Relaxed point defects in LaY3O6 (Ia-3)

Each is one defect in a periodic cell, named by the atoms that it adds and removes. Nearby atoms may have rearranged, and its site needn't be the most stable one. Unless it was free, the lattice is the bulk crystal's, which may come from another functional.

One interstitial B atom (BLa8O48Y24, charge +3), loosely relaxed in r2SCAN:
81
Lattice="0 0 -10.8015 0 10.8015 0 10.8015 0 0" pbc="T T T"
Y 2.659 2.965 -10.798
La 5.326 5.415 -10.787
La 5.441 10.758 -10.793
O 3.904 1.414 -9.694
O 6.934 3.999 -9.711
O 9.144 9.316 -9.693
O 1.565 6.92 -9.649
O 1.046 3.834 -9.396
O 6.484 6.969 -9.361
O 4.244 9.219 -9.365
O 6.998 1.199 -9.295
O 3.924 4.254 -9.208
O 9.36 6.487 -9.224
O 1.273 9.95 -9.015
O 10.382 0.94 -8.933
Y 0.001 7.998 -8.462
Y 5.401 2.733 -8.448
B 0.434 0.009 -8.109
Y 3.187 0.001 -8.104
Y 2.358 5.403 -8.105
Y 7.746 5.401 -8.1
Y 8.408 10.798 -8.101
Y 5.404 8.066 -7.755
Y 0.002 2.81 -7.743
O 10.392 9.871 -7.28
O 1.271 0.866 -7.207
O 9.357 4.312 -6.977
O 3.923 6.549 -6.995
O 6.998 9.602 -6.907
O 4.243 1.579 -6.835
O 6.485 3.828 -6.843
O 1.041 6.97 -6.804
O 1.568 3.887 -6.555
O 9.141 1.483 -6.512
O 6.933 6.799 -6.489
O 3.905 9.391 -6.51
La 5.442 0.041 -5.407
Y 8.046 3.056 -5.394
La 5.327 5.383 -5.418
La 10.799 5.357 -5.356
Y 2.662 7.837 -5.408
Y 2.753 2.406 -5.346
La 10.661 0.155 -5.187
Y 7.947 8.331 -5.246
O 3.772 3.969 -4.262
O 9.212 6.798 -4.274
O 1.507 9.438 -4.276
O 6.968 1.431 -4.247
O 1.153 1.656 -3.992
O 9.637 3.804 -3.965
O 4.228 6.985 -4.001
O 6.465 9.205 -3.967
O 3.992 1.121 -3.841
O 6.761 4.296 -3.813
O 1.404 6.536 -3.83
O 9.302 9.626 -3.834
Y 5.356 2.73 -3.01
Y 10.797 8.057 -3.033
Y 2.418 0 -2.707
Y 7.72 0.002 -2.703
Y 2.983 5.401 -2.7
Y 8.372 5.398 -2.697
Y 10.794 2.742 -2.366
Y 5.352 8.076 -2.393
O 9.3 1.176 -1.569
O 1.406 4.262 -1.575
O 6.759 6.508 -1.588
O 3.99 9.686 -1.561
O 6.463 1.597 -1.432
O 4.224 3.815 -1.402
O 9.639 6.998 -1.433
O 1.156 9.151 -1.415
O 6.971 9.371 -1.157
O 1.509 1.36 -1.136
O 9.214 4.004 -1.119
O 3.772 6.837 -1.139
Y 7.949 2.47 -0.157
La 10.658 10.644 -0.221
Y 2.751 8.401 -0.053
La 0.004 5.442 -0.047
Y 8.046 7.746 -0.006

One interstitial B atom (BLa8O48Y24, charge +1), loosely relaxed in r2SCAN:
81
Lattice="0 0 -10.8015 0 10.8015 0 10.8015 0 0" pbc="T T T"
La 5.365 5.417 -10.793
O 3.888 1.438 -9.709
O 6.942 4.01 -9.683
O 9.218 9.349 -9.703
O 1.547 6.928 -9.64
O 9.593 1.771 -9.513
O 1.118 3.851 -9.392
O 6.519 6.979 -9.38
O 4.264 9.198 -9.396
O 6.831 1.124 -9.217
O 3.958 4.284 -9.225
O 9.368 6.505 -9.213
O 1.406 9.932 -8.915
Y 5.428 2.727 -8.44
Y 10.698 8.065 -8.35
B 0.649 0.001 -8.096
Y 3.344 0.001 -8.103
Y 2.358 5.402 -8.102
Y 7.762 5.402 -8.101
Y 8.511 10.797 -8.103
Y 10.7 2.741 -7.851
Y 5.427 8.076 -7.764
O 1.409 0.879 -7.294
O 9.366 4.296 -6.989
O 3.956 6.522 -6.98
O 6.827 9.677 -6.985
O 4.266 1.602 -6.81
O 6.519 3.823 -6.824
O 1.116 6.952 -6.811
O 9.585 9.029 -6.69
O 1.548 3.876 -6.565
O 9.213 1.454 -6.507
O 6.94 6.791 -6.519
O 3.887 9.368 -6.495
La 5.455 0.013 -5.382
Y 2.726 2.402 -5.352
Y 8.082 3.035 -5.391
La 0.007 5.378 -5.39
La 5.362 5.382 -5.411
Y 2.69 7.794 -5.402
Y 8.042 8.34 -5.35
La 10.672 10.765 -5.344
O 6.994 1.429 -4.265
O 3.772 3.968 -4.272
O 1.544 9.396 -4.278
O 9.225 6.788 -4.249
O 1.11 1.572 -4.039
O 9.659 3.821 -3.986
O 4.259 6.974 -3.985
O 6.496 9.237 -3.958
O 3.973 1.133 -3.816
O 6.785 4.274 -3.818
O 1.415 6.529 -3.816
O 9.36 9.653 -3.776
Y 5.389 2.701 -3.003
Y 10.792 8.082 -3.002
Y 2.377 0.001 -2.701
Y 7.763 0.001 -2.7
Y 3 5.401 -2.701
Y 8.386 5.4 -2.702
Y 10.794 2.722 -2.404
Y 5.387 8.1 -2.401
O 9.36 1.154 -1.627
O 1.415 4.273 -1.586
O 6.785 6.526 -1.584
O 3.975 9.672 -1.585
O 6.497 1.567 -1.443
O 4.261 3.828 -1.42
O 9.659 6.979 -1.419
O 1.108 9.231 -1.365
O 9.225 4.014 -1.151
O 1.545 1.408 -1.129
O 3.774 6.834 -1.129
O 6.993 9.369 -1.138
La 10.674 0.04 -0.063
Y 8.044 2.459 -0.05
Y 2.725 8.399 -0.054
Y 2.69 3.011 -0.003
La 0.008 5.424 -0.012
Y 8.085 7.764 -0.011
La 5.457 10.792 -0.019

One interstitial B atom (BLa8O48Y24, charge -1), loosely relaxed in r2SCAN:
81
Lattice="0 0 -10.8015 0 10.8015 0 10.8015 0 0" pbc="T T T"
Y 2.669 2.994 -10.767
La 0.022 0.169 -10.683
O 4.003 1.482 -9.773
O 6.951 4.046 -9.723
O 1.575 6.913 -9.682
O 9.222 9.392 -9.71
O 9.488 1.843 -9.507
O 1.124 3.934 -9.412
O 6.536 7.008 -9.411
O 4.303 9.221 -9.435
O 6.83 1.136 -9.242
O 3.972 4.311 -9.232
O 9.384 6.547 -9.249
O 1.452 9.762 -8.787
Y 5.463 2.748 -8.475
Y 10.745 8.14 -8.364
Y 3.3 0.088 -8.185
B 0.844 0.274 -8.228
Y 8.511 0.048 -8.135
Y 2.359 5.419 -8.125
Y 7.811 5.412 -8.125
Y 0.021 2.591 -7.935
Y 5.433 8.115 -7.79
O 9.385 4.319 -6.998
O 3.972 6.543 -7.009
O 6.844 9.693 -7.013
O 1.574 0.805 -6.943
O 6.55 3.849 -6.858
O 4.341 1.645 -6.849
O 1.132 6.966 -6.822
O 9.574 9.043 -6.739
O 1.598 3.887 -6.59
O 9.178 1.461 -6.506
O 6.949 6.801 -6.547
O 3.917 9.383 -6.52
La 5.361 5.372 -5.454
La 10.729 10.744 -5.475
La 5.47 0.028 -5.429
Y 2.703 2.341 -5.412
Y 8.116 3.058 -5.43
La 0.031 5.358 -5.432
Y 2.712 7.823 -5.434
Y 8.06 8.354 -5.377
O 7.007 1.448 -4.283
O 3.776 3.962 -4.302
O 9.244 6.796 -4.292
O 1.562 9.373 -4.273
O 1.1 1.574 -4.038
O 9.67 3.834 -4
O 4.279 6.974 -4.017
O 6.512 9.248 -3.99
O 3.98 1.121 -3.852
O 6.785 4.298 -3.837
O 1.429 6.529 -3.832
O 9.38 9.647 -3.812
Y 5.379 2.708 -3.041
Y 0.013 8.112 -3.007
Y 2.37 0.002 -2.722
Y 7.83 0.022 -2.724
Y 3.005 5.39 -2.721
Y 8.402 5.426 -2.737
Y 0.01 2.712 -2.423
Y 5.398 8.116 -2.435
O 9.391 1.182 -1.602
O 1.423 4.285 -1.595
O 6.794 6.544 -1.613
O 3.995 9.684 -1.611
O 6.505 1.573 -1.492
O 4.275 3.837 -1.434
O 9.661 6.998 -1.448
O 1.135 9.248 -1.361
O 1.596 1.444 -1.197
O 9.22 4.045 -1.189
O 3.781 6.852 -1.16
O 7.017 9.38 -1.189
Y 8.045 2.484 -0.109
La 5.494 10.798 -0.052
La 0.005 5.444 -0.031
La 5.366 5.445 -0.017
Y 8.121 7.808 -0.023
Y 2.727 8.421 -0.049

One interstitial B atom (BLa8O48Y24, atomic moments summing to 0.6 μB), loosely relaxed in r2SCAN:
81
Lattice="0 0 -10.8015 0 10.8015 0 10.8015 0 0" pbc="T T T"
Y 2.694 3.015 -10.8
La 10.775 0.164 -10.732
O 3.919 1.452 -9.735
O 6.936 4.036 -9.716
O 1.566 6.93 -9.677
O 9.251 9.394 -9.706
O 9.463 1.854 -9.518
O 1.131 3.897 -9.42
O 6.547 7 -9.409
O 4.283 9.204 -9.424
O 6.795 1.123 -9.236
O 3.973 4.303 -9.245
O 9.389 6.535 -9.242
O 1.417 9.847 -8.77
Y 5.439 2.737 -8.464
Y 10.746 8.096 -8.372
B 0.794 0.253 -8.202
Y 3.353 0.009 -8.117
Y 8.496 0.049 -8.14
Y 2.372 5.413 -8.127
Y 7.804 5.4 -8.129
Y 10.762 2.652 -7.932
Y 5.452 8.092 -7.79
O 1.535 0.844 -7.06
O 9.389 4.301 -7.008
O 3.979 6.536 -7.006
O 6.853 9.69 -7.01
O 6.544 3.837 -6.853
O 4.326 1.61 -6.832
O 1.134 6.958 -6.828
O 9.618 9.094 -6.755
O 1.592 3.894 -6.597
O 9.204 1.454 -6.521
O 6.967 6.8 -6.549
O 3.938 9.368 -6.505
La 5.485 0.022 -5.397
Y 2.721 2.371 -5.408
Y 8.114 3.045 -5.426
La 0.035 5.362 -5.425
La 5.374 5.381 -5.444
Y 2.708 7.808 -5.426
Y 8.085 8.365 -5.395
La 10.726 10.772 -5.413
O 7.02 1.442 -4.28
O 3.786 3.966 -4.309
O 9.254 6.807 -4.293
O 1.567 9.387 -4.28
O 1.115 1.587 -4.048
O 9.671 3.836 -4.007
O 4.284 6.981 -4.015
O 6.539 9.233 -3.988
O 3.985 1.13 -3.846
O 6.8 4.294 -3.841
O 1.435 6.537 -3.837
O 9.389 9.657 -3.811
Y 5.389 2.713 -3.043
Y 0.019 8.108 -3.006
Y 2.377 0.01 -2.719
Y 7.819 0.017 -2.713
Y 3.015 5.397 -2.733
Y 8.405 5.432 -2.736
Y 0.01 2.729 -2.427
Y 5.411 8.113 -2.431
O 9.387 1.185 -1.614
O 1.429 4.292 -1.607
O 6.805 6.548 -1.606
O 3.991 9.676 -1.619
O 6.493 1.565 -1.489
O 4.28 3.837 -1.44
O 9.67 6.999 -1.443
O 1.128 9.26 -1.359
O 1.586 1.447 -1.181
O 9.226 4.046 -1.19
O 3.784 6.846 -1.168
O 7.012 9.387 -1.168
La 5.462 0 -0.051
Y 8.026 2.498 -0.116
Y 2.736 8.408 -0.075
La 0.014 5.437 -0.036
La 5.372 5.447 -0.015
Y 8.12 7.807 -0.024

One interstitial B atom (BLa8O48Y24, charge +2, atomic moments summing to 0.5 μB), loosely relaxed in r2SCAN:
81
Lattice="0 0 -10.8015 0 10.8015 0 10.8015 0 0" pbc="T T T"
Y 2.656 2.954 -10.792
La 5.317 5.417 -10.777
La 5.457 10.752 -10.788
O 3.928 1.414 -9.699
O 6.939 4.01 -9.712
O 9.136 9.313 -9.685
O 1.543 6.927 -9.628
O 1.06 3.845 -9.391
O 6.482 6.976 -9.356
O 4.25 9.221 -9.365
O 7.018 1.196 -9.293
O 9.349 6.458 -9.284
O 3.933 4.243 -9.206
O 1.306 9.997 -9.066
O 10.397 0.986 -8.98
Y 5.423 2.736 -8.447
Y 10.717 7.987 -8.364
B 0.476 0.07 -8.168
Y 3.203 0.007 -8.106
Y 2.367 5.415 -8.096
Y 7.762 5.436 -8.089
Y 8.418 10.78 -8.088
Y 0 2.824 -7.742
Y 5.402 8.071 -7.746
O 1.306 0.924 -7.25
O 10.458 9.958 -7.345
O 9.342 4.297 -6.985
O 3.951 6.535 -6.992
O 6.945 9.619 -6.928
O 4.247 1.593 -6.835
O 6.494 3.827 -6.837
O 1.154 6.95 -6.82
O 9.149 1.471 -6.505
O 1.546 3.912 -6.541
O 6.874 6.782 -6.476
O 3.891 9.391 -6.507
La 5.448 0.029 -5.405
Y 2.728 2.406 -5.361
Y 8.056 3.047 -5.39
La 5.315 5.361 -5.412
La 10.729 5.456 -5.411
Y 2.674 7.826 -5.405
Y 7.957 8.242 -5.272
La 10.671 0.096 -5.219
O 1.524 9.424 -4.273
O 6.966 1.432 -4.246
O 3.757 3.956 -4.25
O 9.162 6.779 -4.187
O 1.138 1.619 -4.009
O 9.64 3.82 -3.976
O 4.225 6.972 -3.986
O 6.455 9.237 -3.957
O 3.978 1.122 -3.842
O 6.753 4.276 -3.805
O 1.386 6.53 -3.833
O 9.317 9.632 -3.801
Y 5.346 2.719 -3.002
Y 10.781 8.056 -3.025
Y 2.968 5.4 -2.7
Y 8.354 5.377 -2.675
Y 2.418 10.795 -2.706
Y 7.721 10.786 -2.715
Y 10.79 2.736 -2.388
Y 5.36 8.075 -2.394
O 9.298 1.179 -1.565
O 1.409 4.243 -1.577
O 6.749 6.501 -1.57
O 3.994 9.686 -1.552
O 6.464 1.596 -1.424
O 4.219 3.814 -1.396
O 9.642 6.996 -1.422
O 1.162 9.146 -1.423
O 6.975 9.365 -1.153
O 1.506 1.355 -1.142
O 9.233 3.995 -1.113
O 3.752 6.836 -1.125
La 10.65 10.624 -0.233
Y 7.957 2.475 -0.149
La 0.023 5.458 -0.045
Y 8.052 7.732 -0.003
Y 2.728 8.406 -0.022
